Relaxed surfaces of Ti2Fe3Pt3 (Pmmm)

Miller indices refer to the conventional cell with roughly a = 3.8 Å, b = 3.8 Å, c = 7.7 Å. A slab's termination, or an adsorbate's site, needn't be the most stable one. Unless it was free, the lattice is the bulk crystal's, which may come from another functional.

A (112) slab (15 Fe, 15 Pt and 10 Ti atoms, net moment 32.4 μB), relaxed in r2SCAN:
40
Lattice="5.3929 0 0 -0.0122 9.3826 0 0 0 23.5853" pbc="T T F"
Fe 3.939 3.801 7.347
Ti 2.507 6.126 7.344
Pt 2.669 1.34 7.404
Ti 0.007 1.444 7.357
Pt 1.218 3.764 7.372
Pt 5.223 6.18 7.374
Fe 1.311 8.441 7.425
Fe 4.011 8.432 7.403
Ti 0.007 4.723 9.499
Fe 1.362 2.335 9.586
Pt 4.072 2.355 9.57
Pt 2.694 4.732 9.592
Fe 1.36 7.031 9.562
Fe 4.005 7.044 9.569
Pt 0.003 9.341 9.559
Ti 2.713 9.367 9.604
Pt 1.357 0.817 11.793
Fe 4.054 0.817 11.793
Pt 0.009 3.223 11.797
Ti 2.698 3.189 11.786
Fe 1.351 5.508 11.793
Fe 4.048 5.508 11.793
Ti 0.005 7.827 11.8
Pt 2.693 7.793 11.788
Ti 5.382 1.649 13.981
Pt 2.7 1.675 14.026
Fe 1.343 3.985 14.023
Fe 4.09 3.972 14.016
Pt 0.009 6.284 13.993
Fe 1.341 8.681 13.999
Pt 4.023 8.662 14.016
Ti 2.696 6.293 14.087
Ti 2.707 0.189 16.228
Pt 0.046 0.294 16.181
Fe 1.391 2.575 16.16
Fe 4.085 2.584 16.182
Pt 2.872 4.836 16.211
Ti 0.196 4.89 16.241
Fe 4.156 7.215 16.239
Pt 1.484 7.252 16.214

A (001) slab (6 Fe, 6 Pt and 4 Ti atoms, net moment 12.3 μB), relaxed in r2SCAN with the first 8 atoms held:
16
Lattice="3.809 0 0 0 3.8176 0 0 0 28.091" pbc="T T F"
Fe 1.905 0 11.189
Fe 0 1.909 11.189
Ti 0 0 13.063
Pt 1.905 1.909 13.057
Pt 1.905 0 15.028
Fe 0 1.909 15.028
Ti 0 0 16.993
Pt 1.905 1.909 16.999
Pt 1.905 0 7.385
Fe 0 1.909 7.361
Ti 0 0 9.229
Pt 1.905 1.909 9.334
Fe 1.905 0 18.883
Fe 0 1.909 18.878
Ti 0 0 20.733
Pt 1.905 1.909 20.665

A (111) slab (30 Fe, 30 Pt and 20 Ti atoms, net moment 64.2 μB), relaxed in r2SCAN:
80
Lattice="5.3929 0 0 -0.0122 16.2754 0 0 0 27.4205" pbc="T T F"
Fe 4.086 15.726 7.539
Fe 1.534 15.675 7.67
Ti 2.64 13.416 8.009
Pt 5.317 13.529 8.006
Ti 5.29 5.534 8.13
Pt 2.57 5.484 8.154
Fe 1.288 3.236 8.632
Pt 3.977 3.218 8.629
Pt 1.236 11.204 8.62
Fe 3.984 11.248 8.61
Pt 0.012 0.936 9.131
Ti -0.002 8.977 9.235
Ti 2.701 1.021 9.279
Pt 2.677 8.939 9.272
Fe 3.955 14.942 9.82
Fe 1.297 6.815 9.893
Fe 4.089 6.821 9.869
Fe 1.326 14.926 9.915
Ti 2.728 4.552 10.528
Ti 0.023 12.667 10.455
Pt 2.705 12.705 10.527
Pt 0.016 4.619 10.591
Fe 1.349 10.385 11.143
Pt 4.058 10.41 11.137
Pt 1.332 2.314 11.208
Fe 4.04 2.317 11.185
Ti 5.359 0.043 11.712
Pt 0.003 8.112 11.795
Ti 2.698 8.12 11.776
Pt 2.677 16.273 11.761
Fe 1.35 14.037 12.395
Fe 4.062 14.045 12.373
Fe 1.361 5.905 12.482
Fe 4.039 5.907 12.476
Ti 0.001 3.7 13.135
Pt 2.706 3.702 13.142
Pt 0.009 11.827 13.056
Ti 2.709 11.81 13.073
Fe 1.363 1.388 13.71
Pt 4.06 1.388 13.71
Pt 1.357 9.526 13.71
Fe 4.054 9.526 13.71
Ti 0.006 7.243 14.347
Pt 0.009 15.35 14.278
Ti 2.714 15.352 14.286
Pt 2.706 7.226 14.364
Fe 1.354 13.147 14.938
Fe 4.069 13.146 14.945
Fe 1.364 5.015 15.026
Fe 4.045 5.007 15.047
Ti 0.017 10.932 15.644
Pt 2.711 10.94 15.626
Ti 2.76 2.734 15.709
Pt 0.038 2.78 15.659
Pt 1.395 0.463 16.213
Fe 4.08 0.46 16.236
Pt 4.049 8.642 16.283
Fe 1.366 8.668 16.278
Pt 2.699 14.433 16.829
Pt 0.009 6.347 16.893
Ti 5.379 14.501 16.893
Ti 2.691 6.386 16.965
Fe 1.389 4.127 17.505
Fe 1.418 12.237 17.528
Fe 4.152 4.11 17.601
Fe 4.019 12.231 17.552
Ti 0.026 1.756 18.142
Pt 0.038 10.114 18.148
Ti 2.717 10.075 18.185
Pt 2.715 1.841 18.29
Pt 1.478 7.848 18.801
Fe 4.124 7.805 18.811
Fe 1.426 15.817 18.788
Pt 4.131 15.834 18.791
Ti 2.817 13.518 19.29
Pt 0.145 13.569 19.266
Pt 2.79 5.523 19.414
Ti 0.074 5.637 19.412
Fe 1.181 3.377 19.751
Fe 4.021 3.326 19.882

A (110) slab (12 Fe, 12 Pt and 8 Ti atoms, net moment 26.6 μB), relaxed in r2SCAN with the first 16 atoms held:
32
Lattice="5.3929 0 0 0 7.678 0 0 0 24.1375" pbc="T T F"
Ti 0.012 1.874 10.046
Pt 2.709 1.868 10.046
Ti 0.012 5.804 10.046
Pt 2.709 5.81 10.046
Fe 1.363 0 11.395
Fe 4.06 0 11.395
Fe 1.363 3.839 11.395
Pt 4.06 3.839 11.395
Pt 0.018 1.868 12.743
Ti 2.715 1.874 12.743
Pt 0.018 5.81 12.743
Ti 2.715 5.804 12.743
Fe 1.37 0 14.091
Fe 4.066 0 14.091
Pt 1.37 3.839 14.091
Fe 4.066 3.839 14.091
Ti 2.675 1.795 7.436
Ti 2.675 5.883 7.436
Pt 5.324 1.832 7.497
Pt 5.324 5.846 7.497
Pt 1.415 3.839 8.548
Fe 1.411 0 8.635
Fe 3.978 0 8.646
Fe 4.068 3.839 8.638
Ti 5.369 2.009 15.433
Ti 5.369 5.669 15.433
Pt 2.679 1.879 15.525
Pt 2.679 5.799 15.525
Fe 1.153 0 16.499
Fe 3.992 0 16.575
Pt 4.245 3.839 16.747
Fe 1.484 3.839 16.763
